Relaxed crystal structures

CrNiSb2 (P-3m1), relaxed in r2SCAN:
{"group": "P-3m1", "cell": {"a": 4.026, "c": 5.478}, "sites": [["Cr", "1a", 0, 0, 0], ["Ni", "1b", 0, 0, 0.5], ["Sb", "2d", "1/3", "2/3", 0.2815]]}
